Relaxed structures from a DFT study of interstitial W in GaN (P63mc)

They can include metastable forms and reference structures, such as a clean host or a free molecule. Learned potentials proposed many of the starting structures, and made any amorphous part.

A periodic cell (Ga78N78W, charge +4), relaxed in HSE06:
157
Lattice="11.1438 -2.7574 5.1846 -1.592 -8.2721 10.3692 6.3679 -5.5148 -10.3692" pbc="T T T"
N 7.952 -6.432 -8.419
Ga 6.366 -7.359 -7.782
N 9.515 -7.379 -5.855
N 6.371 -7.356 -5.831
N 12.761 -7.388 -5.832
N 4.81 -4.613 -5.832
Ga 11.128 -6.565 -5.336
Ga 6.371 -9.19 -5.189
Ga 4.793 -6.458 -5.185
Ga 7.946 -6.442 -5.188
N 12.741 -9.303 -3.278
N 11.112 -6.571 -3.299
N 6.374 -9.191 -3.239
N 9.544 -9.217 -3.238
N 15.914 -9.193 -3.233
N 4.778 -6.425 -3.239
N 7.955 -6.433 -3.233
N 3.194 -3.677 -3.188
N 6.375 -3.68 -3.228
Ga 12.784 -7.532 -2.746
Ga 11.12 -10.152 -2.603
Ga 14.356 -10.157 -2.601
Ga 4.785 -10.102 -2.604
Ga 7.945 -10.125 -2.594
Ga 6.351 -7.363 -2.596
Ga 9.462 -7.422 -2.579
Ga 15.946 -7.37 -2.602
Ga 4.799 -4.61 -2.558
Ga 7.926 -4.618 -2.555
Ga 12.662 -5.467 -1.357
N 4.797 -10.115 -0.655
N 14.323 -10.087 -0.652
N 3.18 -7.333 -0.659
N 12.718 -7.28 -0.678
N 6.365 -12.864 -0.612
N 7.954 -10.122 -0.64
N 11.142 -10.095 -0.646
N 6.35 -7.358 -0.646
N 9.493 -7.382 -0.644
N 4.78 -4.593 -0.627
N 7.953 -4.603 -0.625
N 11.12 -4.581 -0.648
N 3.185 -1.833 -0.622
Ga 3.244 -9.162 -0.056
Ga 4.773 -11.943 0
Ga 7.947 -11.946 -0.007
Ga 11.159 -11.942 -0.022
Ga 14.329 -11.935 -0.007
Ga 6.372 -9.191 -0.003
Ga 9.528 -9.222 0.004
Ga 12.734 -9.218 -0.009
Ga 4.773 -6.43 0
Ga 7.906 -6.439 0.016
Ga 3.187 -3.676 0
Ga 6.361 -3.675 0.011
Ga 1.584 -0.919 0.003
Ga 10.95 -6.498 0.142
Ga 14.467 -6.513 0.12
N 14.336 -11.932 1.943
N 9.552 -9.184 1.948
N 12.741 -9.163 1.922
N 3.286 -9.143 1.907
N 1.608 -6.418 1.947
N 4.787 -6.426 1.948
N 3.189 -3.678 1.945
N 9.555 -3.676 1.943
N 9.557 -14.713 1.991
N 4.777 -11.943 1.956
N 7.962 -11.946 1.985
N 11.159 -11.934 1.979
N 6.393 -9.188 1.951
N 7.959 -6.439 1.956
N 11.125 -6.436 2.009
N 6.374 -3.681 1.957
Ga 9.561 -12.865 2.38
Ga 6.357 -12.881 2.584
Ga 12.774 -12.873 2.563
Ga 4.831 -10.111 2.591
Ga 7.969 -10.092 2.593
Ga 11.149 -10.066 2.562
Ga 14.332 -10.095 2.576
Ga 6.365 -7.35 2.595
Ga 9.518 -7.364 2.636
Ga 12.734 -7.351 2.617
Ga 3.206 -7.315 2.589
Ga 1.598 -4.577 2.589
Ga 4.777 -4.595 2.581
Ga 7.967 -4.604 2.584
Ga 11.122 -4.584 2.627
Ga 3.153 -1.855 2.562
Ga 6.399 -1.858 2.57
N 14.337 -15.632 4.54
N 6.368 -12.877 4.54
N 12.78 -12.869 4.531
N 4.763 -10.116 4.545
N 7.959 -10.098 4.547
N 11.151 -10.057 4.509
N 3.167 -7.364 4.54
N 6.361 -7.356 4.547
N 12.737 -7.338 4.548
N 1.589 -4.595 4.54
N 4.763 -4.612 4.535
N 7.978 -4.616 4.532
N 9.549 -7.358 4.566
N 11.142 -4.596 4.558
N 9.591 -12.884 5.02
Ga 11.257 -11.861 5.038
Ga 12.757 -14.716 5.136
Ga 6.377 -3.745 5.13
Ga 4.793 -11.949 5.193
Ga 7.878 -11.898 5.165
Ga 3.212 -9.168 5.197
Ga 6.36 -9.177 5.191
Ga 9.55 -9.181 5.193
Ga 12.754 -9.162 5.181
Ga 1.609 -6.405 5.201
Ga 4.772 -6.446 5.184
Ga 7.956 -6.445 5.188
Ga 11.141 -6.431 5.192
Ga 3.175 -3.702 5.174
Ga 9.551 -3.682 5.183
N 12.734 -14.704 7.119
N 11.254 -11.854 7.068
N 3.173 -9.205 7.133
N 6.366 -9.203 7.142
N 9.551 -9.2 7.143
N 4.763 -6.462 7.139
N 7.96 -6.459 7.137
N 1.591 -6.446 7.149
N 11.144 -6.436 7.14
W 9.666 -12.935 7.193
N 7.953 -11.946 7.177
Ga 12.918 -12.818 7.626
Ga 1.597 -10.104 7.81
Ga 4.777 -10.116 7.784
Ga 7.956 -10.07 7.814
Ga 11.163 -10.007 7.798
Ga 3.177 -7.364 7.789
Ga 6.365 -7.36 7.776
Ga -0.005 -7.317 7.824
Ga 9.555 -7.346 7.775
N 12.668 -12.887 9.697
N 4.777 -10.11 9.737
N 7.961 -10.097 9.744
N 11.138 -10.047 9.734
N 6.371 -7.345 9.733
N 9.547 -7.331 9.725
N 3.186 -7.353 9.76
Ga 7.916 -11.922 10.368
Ga 3.187 -9.205 10.361
Ga 6.361 -9.181 10.37
Ga 9.528 -9.142 10.386
Ga 11.105 -11.75 10.519
N 6.376 -9.189 12.322
N 9.554 -9.186 12.327
N 11.138 -11.933 12.387
Ga 7.971 -10.112 12.956

A periodic cell (Ga78N78W, charge +3, net moment 1 μB), relaxed in HSE06:
157
Lattice="11.1438 -2.7574 5.1846 -1.592 -8.2721 10.3692 6.3679 -5.5148 -10.3692" pbc="T T T"
N 7.942 -6.425 -8.368
Ga 6.366 -7.362 -7.745
N 4.735 -4.568 -5.899
N 9.525 -7.353 -5.821
N 12.735 -7.358 -5.786
N 6.339 -7.332 -5.804
Ga 6.365 -9.183 -5.182
Ga 4.754 -6.44 -5.163
Ga 7.941 -6.424 -5.185
Ga 11.107 -6.426 -5.235
N 12.732 -9.249 -3.282
N 11.094 -6.427 -3.27
N 6.369 -9.192 -3.234
N 9.548 -9.206 -3.236
N 15.918 -9.223 -3.246
N 4.759 -6.413 -3.227
N 7.934 -6.427 -3.235
N 6.34 -3.673 -3.222
Ga 12.647 -7.42 -2.841
Ga 16.015 -7.401 -2.715
Ga 4.792 -10.123 -2.607
Ga 7.953 -10.117 -2.597
Ga 11.132 -10.126 -2.6
Ga 14.324 -10.128 -2.599
Ga 6.354 -7.356 -2.594
Ga 9.502 -7.371 -2.633
Ga 7.946 -4.596 -2.591
N 3.142 -3.658 -2.617
Ga 4.795 -4.608 -2.514
N 12.621 -7.438 -0.8
W 14.173 -6.345 -0.755
N 6.375 -12.892 -0.657
N 4.792 -10.119 -0.662
N 9.485 -7.383 -0.671
N 11.141 -4.597 -0.67
N 7.956 -10.129 -0.645
N 11.136 -10.12 -0.641
N 14.318 -10.101 -0.639
N 6.352 -7.365 -0.643
N 3.183 -7.343 -0.637
N 4.814 -4.615 -0.565
N 7.962 -4.596 -0.637
N 3.209 -1.777 -0.438
Ga 11.008 -6.452 -0.108
Ga 7.964 -11.959 0.001
Ga 11.148 -11.958 0.005
Ga 14.324 -11.952 0.006
Ga 4.798 -11.945 -0.034
Ga 12.718 -9.263 0.014
Ga 3.222 -9.183 -0.05
Ga 6.375 -9.198 -0.007
Ga 9.535 -9.218 -0.009
Ga 4.781 -6.446 0.03
Ga 7.918 -6.434 -0.01
Ga 3.2 -3.69 0.015
Ga 6.38 -3.674 0.036
Ga 1.576 -0.901 0.073
Ga 13.097 -5.73 1.304
N 4.811 -11.934 1.921
N 3.237 -9.164 1.903
N 6.381 -9.19 1.948
N 9.568 -9.189 1.944
N 7.991 -6.438 1.942
N 11.27 -6.43 1.915
N 9.556 -3.68 1.947
N 9.571 -14.703 2.026
N 11.147 -11.961 1.96
N 14.335 -11.961 1.959
N 7.964 -11.948 1.952
N 12.736 -9.227 1.961
N 1.604 -6.46 2.014
N 4.794 -6.44 1.975
N 3.184 -3.682 1.974
N 6.38 -3.674 1.983
Ga 6.384 -12.859 2.608
Ga 9.547 -12.86 2.602
Ga 12.74 -12.871 2.593
Ga 4.798 -10.104 2.58
Ga 7.963 -10.11 2.588
Ga 11.128 -10.142 2.598
Ga 14.346 -10.136 2.603
Ga 6.384 -7.357 2.597
Ga 9.548 -7.374 2.591
Ga 3.214 -7.346 2.616
Ga 1.598 -4.597 2.603
Ga 4.775 -4.597 2.59
Ga 7.958 -4.607 2.588
Ga 3.178 -1.847 2.596
Ga 6.383 -1.844 2.619
Ga 11.079 -4.564 2.665
Ga 12.719 -7.574 2.884
N 1.616 -9.969 4.39
N 9.526 -12.858 4.547
N 4.771 -10.107 4.542
N 7.96 -10.104 4.539
N 11.141 -10.11 4.546
N 6.374 -7.355 4.547
N 9.564 -7.347 4.531
N 4.766 -4.601 4.539
N 7.972 -4.612 4.532
N 14.341 -15.639 4.55
N 6.337 -12.853 4.556
N 12.737 -12.864 4.565
N 3.194 -7.346 4.565
N 1.586 -4.586 4.554
N 11.156 -4.608 4.574
N 12.691 -7.41 4.741
Ga 12.75 -14.713 5.13
Ga 11.113 -11.944 5.144
Ga 6.367 -3.717 5.136
Ga 4.774 -11.925 5.208
Ga 7.938 -11.934 5.184
Ga 6.38 -9.186 5.186
Ga 9.548 -9.189 5.181
Ga 3.247 -9.146 5.213
Ga 1.606 -6.411 5.184
Ga 4.792 -6.425 5.188
Ga 7.961 -6.444 5.185
Ga 3.181 -3.677 5.177
Ga 9.543 -3.696 5.178
Ga 12.731 -9.26 5.275
Ga 11.115 -6.439 5.259
N 7.939 -11.941 7.135
N 11.11 -11.923 7.106
N 6.372 -9.192 7.139
N 9.544 -9.179 7.133
N 1.599 -6.456 7.137
N 4.786 -6.438 7.14
N 7.961 -6.439 7.137
N 12.75 -14.711 7.16
N 3.215 -9.181 7.159
N 11.133 -6.434 7.187
Ga 12.755 -12.755 7.538
Ga 9.526 -12.862 7.727
Ga 4.811 -10.112 7.806
Ga 7.96 -10.104 7.775
Ga 11.126 -10.079 7.767
Ga 0.021 -7.351 7.775
Ga 6.374 -7.356 7.782
Ga 9.541 -7.351 7.797
Ga 3.209 -7.328 7.795
Ga 1.773 -9.995 8.073
N 7.963 -10.108 9.732
N 11.13 -10.048 9.72
N 3.193 -7.356 9.744
N 6.371 -7.353 9.737
N 9.543 -7.339 9.744
N 4.78 -10.109 9.756
Ga 11.091 -11.835 10.271
Ga 7.942 -11.938 10.357
Ga 6.375 -9.188 10.38
Ga 9.53 -9.163 10.373
Ga 3.24 -9.157 10.472
N 11.2 -12.069 12.29
N 6.378 -9.195 12.339
N 9.57 -9.224 12.322
Ga 7.964 -10.11 12.96

A periodic cell (Ga78N78W, charge +2, net moment 2 μB), relaxed in HSE06:
157
Lattice="11.1438 -2.7574 5.1846 -1.592 -8.2721 10.3692 6.3679 -5.5148 -10.3692" pbc="T T T"
N 7.955 -6.433 -8.42
Ga 6.374 -7.36 -7.781
N 9.522 -7.376 -5.862
N 6.375 -7.363 -5.829
N 12.753 -7.379 -5.842
N 4.821 -4.622 -5.829
Ga 11.125 -6.499 -5.297
Ga 6.373 -9.195 -5.19
Ga 4.797 -6.465 -5.183
Ga 7.958 -6.441 -5.192
N 11.084 -6.597 -3.353
N 12.745 -9.279 -3.27
N 6.37 -9.195 -3.238
N 9.535 -9.226 -3.24
N 15.925 -9.202 -3.232
N 4.775 -6.431 -3.234
N 7.944 -6.433 -3.235
N 6.348 -3.675 -3.227
N 3.195 -3.683 -3.147
Ga 12.741 -7.46 -2.813
Ga 4.78 -10.107 -2.606
Ga 7.946 -10.129 -2.593
Ga 11.126 -10.135 -2.601
Ga 14.35 -10.137 -2.598
Ga 6.357 -7.363 -2.596
Ga 9.492 -7.408 -2.608
Ga 15.952 -7.371 -2.608
Ga 7.925 -4.599 -2.581
Ga 4.8 -4.617 -2.541
Ga 12.784 -5.54 -1.329
N 4.793 -10.116 -0.656
N 9.504 -7.375 -0.652
N 3.183 -7.339 -0.653
N 6.373 -12.862 -0.615
N 7.955 -10.124 -0.641
N 11.144 -10.1 -0.644
N 14.33 -10.097 -0.647
N 6.354 -7.36 -0.645
N 12.742 -7.322 -0.597
N 4.781 -4.599 -0.613
N 7.949 -4.599 -0.635
N 11.115 -4.578 -0.616
N 3.189 -1.83 -0.618
Ga 3.226 -9.174 -0.051
Ga 7.965 -11.953 0.016
Ga 4.779 -11.945 0
Ga 11.141 -11.948 0.004
Ga 14.327 -11.941 -0.008
Ga 6.373 -9.196 -0.003
Ga 9.533 -9.216 -0.003
Ga 12.738 -9.22 0
Ga 4.774 -6.437 0.007
Ga 7.918 -6.436 0.004
Ga 3.186 -3.673 0.002
Ga 6.363 -3.671 0.011
Ga 1.588 -0.917 0.005
Ga 10.977 -6.498 0.132
Ga 14.499 -6.532 0.17
N 14.335 -11.938 1.942
N 3.271 -9.159 1.914
N 6.386 -9.189 1.949
N 9.551 -9.183 1.943
N 12.741 -9.177 1.938
N 1.617 -6.406 1.947
N 3.191 -3.674 1.945
N 9.557 -14.697 1.976
N 4.788 -11.946 1.954
N 7.971 -11.949 1.974
N 11.144 -11.941 1.968
N 4.785 -6.43 1.954
N 7.958 -6.437 1.952
N 11.122 -6.437 2.013
N 6.373 -3.68 1.956
N 9.548 -3.677 1.954
Ga 6.373 -12.875 2.583
Ga 9.556 -12.862 2.604
Ga 12.752 -12.865 2.563
Ga 4.817 -10.115 2.591
Ga 7.967 -10.105 2.588
Ga 11.144 -10.087 2.566
Ga 14.329 -10.104 2.583
Ga 6.367 -7.354 2.594
Ga 9.518 -7.367 2.632
Ga 12.727 -7.362 2.621
Ga 3.199 -7.331 2.587
Ga 1.603 -4.576 2.588
Ga 4.775 -4.594 2.581
Ga 7.96 -4.602 2.59
Ga 11.122 -4.586 2.627
Ga 3.173 -1.843 2.565
Ga 6.381 -1.845 2.57
N 14.351 -15.637 4.526
N 6.369 -12.878 4.535
N 12.769 -12.867 4.52
N 4.773 -10.116 4.546
N 7.958 -10.094 4.539
N 11.149 -10.063 4.506
N 3.174 -7.365 4.541
N 6.363 -7.352 4.545
N 1.592 -4.597 4.539
N 4.765 -4.608 4.534
N 7.974 -4.611 4.537
N 9.558 -12.863 4.628
N 1.574 -10.131 4.593
N 9.546 -7.354 4.565
N 12.736 -7.343 4.554
N 11.144 -4.598 4.56
Ga 12.762 -14.719 5.113
Ga 11.199 -11.892 5.07
Ga 6.372 -3.722 5.135
Ga 4.807 -11.951 5.192
Ga 7.917 -11.918 5.158
Ga 3.214 -9.178 5.201
Ga 6.367 -9.181 5.189
Ga 9.55 -9.188 5.188
Ga 12.744 -9.176 5.18
Ga 1.607 -6.412 5.191
Ga 4.773 -6.44 5.182
Ga 7.954 -6.44 5.192
Ga 11.14 -6.434 5.194
Ga 3.179 -3.687 5.173
Ga 9.553 -3.681 5.184
N 11.268 -11.813 7.013
N 12.787 -14.736 7.075
N 7.875 -11.901 7.12
N 3.177 -9.195 7.142
N 6.35 -9.178 7.14
N 9.545 -9.189 7.141
N 1.587 -6.448 7.14
N 4.763 -6.446 7.134
N 7.958 -6.447 7.14
N 11.145 -6.437 7.141
W 9.634 -12.904 7.492
Ga 12.838 -12.82 7.56
Ga 1.602 -10.097 7.815
Ga 4.773 -10.11 7.786
Ga 7.937 -10.075 7.787
Ga 11.167 -10.033 7.768
Ga 3.179 -7.356 7.786
Ga -0.004 -7.321 7.821
Ga 6.358 -7.346 7.779
Ga 9.551 -7.348 7.773
N 4.773 -10.107 9.739
N 7.956 -10.098 9.734
N 11.141 -10.062 9.723
N 3.186 -7.35 9.739
N 6.364 -7.341 9.734
N 9.548 -7.337 9.725
Ga 7.913 -11.921 10.38
Ga 3.188 -9.182 10.384
Ga 6.36 -9.179 10.366
Ga 9.533 -9.157 10.37
Ga 11.118 -11.775 10.508
N 6.375 -9.189 12.317
N 9.556 -9.19 12.317
N 11.136 -11.935 12.39
Ga 7.968 -10.109 12.949

A periodic cell (Ga78N78W, charge +1, net moment 1 μB), relaxed in HSE06:
157
Lattice="11.1438 -2.7574 5.1846 -1.592 -8.2721 10.3692 6.3679 -5.5148 -10.3692" pbc="T T T"
N 7.936 -6.421 -8.359
Ga 6.357 -7.359 -7.739
N 4.807 -4.61 -5.966
N 9.526 -7.357 -5.834
N 12.737 -7.358 -5.816
N 6.342 -7.34 -5.798
Ga 6.367 -9.184 -5.187
Ga 4.753 -6.403 -5.178
Ga 7.943 -6.425 -5.191
Ga 11.114 -6.432 -5.239
N 12.738 -9.23 -3.296
N 15.923 -9.235 -3.269
N 11.096 -6.422 -3.294
N 6.369 -9.186 -3.236
N 9.551 -9.196 -3.236
N 4.752 -6.401 -3.228
N 7.937 -6.426 -3.236
N 6.325 -3.673 -3.224
Ga 12.681 -7.38 -2.787
Ga 16.007 -7.398 -2.729
Ga 4.789 -10.116 -2.614
Ga 7.957 -10.107 -2.598
Ga 11.151 -10.101 -2.597
Ga 14.321 -10.11 -2.604
Ga 9.523 -7.357 -2.624
Ga 6.35 -7.344 -2.599
Ga 7.938 -4.593 -2.597
Ga 4.765 -4.592 -2.514
N 3.105 -3.638 -2.371
N 12.555 -7.465 -0.848
N 6.377 -12.877 -0.658
N 4.789 -10.112 -0.671
N 9.497 -7.366 -0.66
W 14.198 -6.359 -0.7
N 11.143 -4.598 -0.665
N 7.959 -10.12 -0.644
N 11.141 -10.116 -0.638
N 14.315 -10.092 -0.642
N 6.353 -7.365 -0.644
N 3.179 -7.346 -0.635
N 4.833 -4.629 -0.552
N 7.965 -4.594 -0.641
N 3.209 -1.729 -0.405
Ga 11.071 -6.461 -0.087
Ga 3.185 -3.684 -0.062
Ga 7.965 -11.951 0
Ga 4.796 -11.939 -0.042
Ga 11.154 -11.942 -0.001
Ga 14.324 -11.933 -0.003
Ga 3.209 -9.19 -0.044
Ga 6.372 -9.196 -0.007
Ga 9.545 -9.203 -0.013
Ga 12.722 -9.196 0.01
Ga 4.779 -6.451 0.035
Ga 7.928 -6.434 -0.014
Ga 6.384 -3.677 0.033
Ga 1.564 -0.885 0.083
Ga 13.25 -5.825 1.345
N 4.823 -11.932 1.901
N 3.224 -9.178 1.894
N 6.376 -9.191 1.949
N 9.562 -9.191 1.947
N 7.981 -6.441 1.942
N 11.251 -6.448 1.949
N 3.18 -3.683 1.943
N 9.569 -3.693 1.942
N 9.575 -14.701 2.024
N 11.146 -11.965 1.951
N 14.336 -11.952 1.95
N 7.966 -11.947 1.951
N 12.725 -9.229 1.976
N 1.599 -6.475 2.029
N 4.785 -6.449 1.98
N 6.383 -3.677 1.977
Ga 6.378 -12.853 2.612
Ga 9.548 -12.86 2.601
Ga 12.744 -12.871 2.581
Ga 4.781 -10.11 2.58
Ga 7.958 -10.109 2.589
Ga 11.124 -10.149 2.597
Ga 14.339 -10.124 2.601
Ga 3.206 -7.375 2.627
Ga 6.378 -7.359 2.599
Ga 9.55 -7.367 2.592
Ga 1.602 -4.603 2.592
Ga 4.766 -4.596 2.575
Ga 7.964 -4.608 2.582
Ga 11.113 -4.583 2.65
Ga 3.176 -1.854 2.579
Ga 6.386 -1.845 2.609
Ga 12.651 -7.585 2.918
N 1.611 -9.894 4.35
N 14.355 -15.646 4.518
N 9.525 -12.86 4.537
N 12.738 -12.865 4.534
N 4.763 -10.108 4.544
N 7.955 -10.104 4.542
N 11.131 -10.122 4.546
N 6.37 -7.356 4.55
N 9.549 -7.351 4.54
N 4.767 -4.597 4.529
N 7.969 -4.613 4.523
N 6.347 -12.85 4.559
N 3.201 -7.347 4.575
N 1.588 -4.592 4.551
N 11.162 -4.614 4.572
N 12.648 -7.439 4.78
Ga 12.76 -14.719 5.116
Ga 11.117 -11.959 5.146
Ga 6.368 -3.703 5.135
Ga 4.742 -11.943 5.192
Ga 7.941 -11.939 5.186
Ga 3.194 -9.175 5.212
Ga 6.362 -9.193 5.184
Ga 9.545 -9.194 5.187
Ga 1.602 -6.424 5.178
Ga 4.787 -6.421 5.185
Ga 7.954 -6.441 5.187
Ga 3.182 -3.676 5.174
Ga 9.547 -3.697 5.165
Ga 12.721 -9.281 5.292
Ga 11.098 -6.437 5.273
N 12.781 -14.73 7.066
N 7.938 -11.943 7.137
N 11.105 -11.932 7.087
N 6.367 -9.191 7.14
N 9.546 -9.185 7.14
N 1.599 -6.444 7.137
N 4.791 -6.421 7.14
N 7.96 -6.437 7.139
N 3.212 -9.166 7.177
N 11.129 -6.435 7.2
Ga 12.738 -12.808 7.597
Ga 9.536 -12.872 7.735
Ga 4.797 -10.112 7.8
Ga 7.958 -10.109 7.774
Ga 11.125 -10.111 7.783
Ga 0.019 -7.353 7.769
Ga 6.372 -7.352 7.778
Ga 9.538 -7.354 7.8
Ga 3.214 -7.313 7.79
Ga 1.745 -9.931 8.101
N 7.962 -10.111 9.73
N 11.123 -10.069 9.735
N 6.373 -7.351 9.733
N 3.199 -7.341 9.743
N 9.54 -7.341 9.746
N 4.779 -10.107 9.754
Ga 11.132 -11.887 10.295
Ga 7.959 -11.95 10.35
Ga 6.378 -9.188 10.37
Ga 9.536 -9.171 10.368
Ga 3.247 -9.142 10.474
N 11.205 -12.045 12.323
N 6.383 -9.198 12.324
N 9.57 -9.214 12.316
Ga 7.973 -10.119 12.942

A periodic cell (Ga78N78W, charge +2, net moment 2 μB), relaxed in HSE06:
157
Lattice="11.1438 -2.7574 5.1846 -1.592 -8.2721 10.3692 6.3679 -5.5148 -10.3692" pbc="T T T"
Ga 6.307 -7.43 -7.797
N 6.362 -7.351 -5.848
N 9.533 -7.37 -5.783
N 12.716 -7.344 -5.83
N 4.755 -4.601 -5.807
Ga 6.353 -9.194 -5.199
Ga 4.767 -6.44 -5.179
Ga 11.135 -6.431 -5.171
Ga 7.93 -6.457 -5.142
N 6.355 -9.179 -3.251
N 9.573 -9.185 -3.236
N 12.733 -9.19 -3.233
N 15.909 -9.197 -3.235
N 4.777 -6.437 -3.229
N 7.948 -6.445 -3.211
N 11.129 -6.427 -3.231
N 3.178 -3.695 -3.241
N 6.338 -3.674 -3.17
Ga 7.959 -10.054 -2.661
Ga 4.795 -10.115 -2.575
Ga 11.152 -10.113 -2.591
Ga 14.314 -10.123 -2.591
Ga 6.355 -7.354 -2.58
Ga 12.711 -7.357 -2.594
Ga 15.845 -7.365 -2.569
Ga 9.548 -7.348 -2.59
Ga 4.755 -4.612 -2.57
Ga 7.946 -4.603 -2.584
N 7.971 -9.97 -0.721
N 3.213 -1.893 -0.697
N 4.789 -10.131 -0.616
N 11.147 -10.108 -0.637
N 14.328 -10.118 -0.639
N 3.182 -7.365 -0.633
N 12.724 -7.359 -0.647
N 6.36 -7.347 -0.632
N 9.555 -7.325 -0.647
N 4.772 -4.615 -0.624
N 7.953 -4.599 -0.636
N 11.142 -4.587 -0.621
N 6.421 -12.905 -0.492
Ga 8.109 -11.748 -0.247
Ga 1.48 -1.153 -0.247
Ga 14.342 -11.952 0.006
Ga 11.192 -11.938 0.001
Ga 3.191 -9.196 0.016
Ga 6.354 -9.169 0.006
Ga 12.745 -9.19 -0.001
Ga 9.588 -9.138 -0.002
Ga 4.77 -6.449 0.01
Ga 7.956 -6.432 0
Ga 11.145 -6.431 -0.012
Ga 14.303 -6.445 -0.003
Ga 3.182 -3.724 0.005
Ga 6.365 -3.699 -0.003
Ga 9.537 -3.673 -0.009
Ga 4.775 -11.957 0.053
W 7.698 -13.64 1.377
N 8.286 -11.756 1.75
N 1.57 -1.3 1.75
N 9.441 -14.645 1.934
N 9.588 -9.145 1.946
N 11.145 -6.443 1.932
N 9.519 -3.664 1.94
N 14.365 -11.954 1.961
N 4.676 -11.905 2.009
N 11.259 -11.916 1.954
N 3.165 -9.183 1.968
N 6.37 -9.207 1.956
N 12.76 -9.181 1.951
N 1.575 -6.464 1.956
N 4.781 -6.471 1.961
N 7.952 -6.425 1.953
N 3.196 -3.797 1.956
N 6.339 -3.657 1.951
Ga 11.088 -4.618 2.517
Ga 12.8 -12.865 2.616
Ga 4.747 -10.062 2.621
Ga 11.176 -10.069 2.593
Ga 14.337 -10.115 2.597
Ga 8.001 -10.043 2.578
Ga 3.171 -7.352 2.603
Ga 6.377 -7.363 2.594
Ga 12.731 -7.351 2.59
Ga 9.552 -7.329 2.592
Ga 4.798 -4.653 2.6
Ga 1.558 -4.65 2.597
Ga 7.94 -4.589 2.59
Ga 6.361 -1.837 2.603
Ga 9.736 -12.714 2.715
Ga 3.132 -2.076 2.708
Ga 6.121 -12.74 2.89
N 7.951 -10.131 4.528
N 11.14 -10.117 4.546
N 6.366 -7.366 4.542
N 9.521 -7.383 4.541
N 12.723 -7.363 4.547
N 11.014 -4.682 4.461
N 4.774 -4.602 4.544
N 7.929 -4.599 4.541
N 14.334 -15.63 4.566
N 12.742 -12.871 4.564
N 9.56 -12.847 4.595
N 1.584 -10.113 4.566
N 4.768 -10.106 4.568
N 3.176 -7.345 4.56
N 1.585 -4.6 4.554
N 6.298 -12.839 4.734
Ga 12.729 -14.706 5.193
Ga 7.956 -11.933 5.236
Ga 11.174 -11.934 5.233
Ga 3.175 -9.183 5.177
Ga 6.369 -9.195 5.188
Ga 9.542 -9.211 5.187
Ga 12.734 -9.206 5.187
Ga 11.104 -6.5 5.187
Ga 1.582 -6.436 5.195
Ga 4.785 -6.44 5.175
Ga 7.948 -6.44 5.183
Ga 3.188 -3.712 5.206
Ga 6.352 -3.679 5.187
Ga 9.506 -3.683 5.182
Ga 4.688 -11.913 5.281
N 12.7 -14.706 7.142
N 3.194 -9.196 7.13
N 6.375 -9.196 7.14
N 9.539 -9.22 7.139
N 11.107 -6.501 7.136
N 4.796 -6.428 7.122
N 7.956 -6.44 7.136
N 7.952 -11.953 7.17
N 11.139 -11.954 7.167
N 1.59 -6.425 7.174
Ga 1.609 -10.138 7.714
Ga 3.218 -7.354 7.711
Ga 9.547 -12.869 7.796
Ga 12.727 -12.872 7.795
Ga 4.795 -10.109 7.769
Ga 7.957 -10.116 7.798
Ga 11.13 -10.121 7.795
Ga 0.009 -7.362 7.801
Ga 6.374 -7.357 7.775
Ga 9.521 -7.393 7.783
N 4.819 -10.129 9.728
N 7.967 -10.105 9.749
N 3.249 -7.356 9.667
N 6.387 -7.357 9.731
N 9.549 -7.37 9.736
N 11.142 -10.111 9.752
Ga 3.248 -9.229 10.222
Ga 11.138 -11.945 10.379
Ga 6.392 -9.183 10.382
Ga 9.557 -9.197 10.395
N 6.348 -9.186 12.337
N 11.134 -11.953 12.36
N 9.562 -9.206 12.367
Ga 7.953 -10.116 12.978
